Monoclinic Ga8Si3GeO4 from first principles

Ga8Si3GeO4 was modelled from Al2SiO (I-42d; itself a constructed crystal) by replacing Al by Ga, then replacing 25% of the Si by Ge in an ordered pattern.

How was it computed?
Structure relaxed by r2SCAN in the program VASP.

Computing times, on virtual CPUs of a shared Intel Xeon server
Method | k-points | One run
r2SCAN (VASP) | 5×5×5 | 4.1 min on 12 CPUs
One run is the wall time to compute the 16-atom cell from scratch, at fixed geometry with those k-points, plus any analysis of its bands, orbitals and charges, which differs between methods.

The density of states is a broadened average over interpolated bands, and can be 20% or more from the value at the Fermi level itself.

Where are the atoms?
data_Ga8Si3GeO4
_symmetry_space_group_name_H-M 'C2'
_symmetry_Int_Tables_number 5
_cell_length_a 7.126
_cell_length_b 10.519
_cell_length_c 7.129
_cell_angle_alpha 90
_cell_angle_beta 90.14
_cell_angle_gamma 90
loop_
_atom_site_label
_atom_site_fract_x
_atom_site_fract_y
_atom_site_fract_z
O1 0 0.5002 0.5
O2 0 0.9991 0
O3 0.2492 0.7504 0.2494
Ga1 0.2224 0.3736 0.5252
Ga2 0.2245 0.8752 0.0252
Ga3 0.0266 0.1264 0.7792
Ga4 0.0245 0.6246 0.275
Ge1 0 0.0007 0.5
Si1 0 0.4998 0
Si2 0.2496 0.2499 0.2491

What does the calculation predict?
Property | r2SCAN
Formation energy (eV/atom) | −0.604
Volume per atom (Å³) | 16.70
Density of states within 0.4 eV of E_F (states/eV per atom) | 0.09

It has no band gap in r2SCAN, and the states at the Fermi level are mainly Ga p and Si p. The machine-learned potential SevenNet-l3i5 has no result, as it relaxes the crystal to another structure.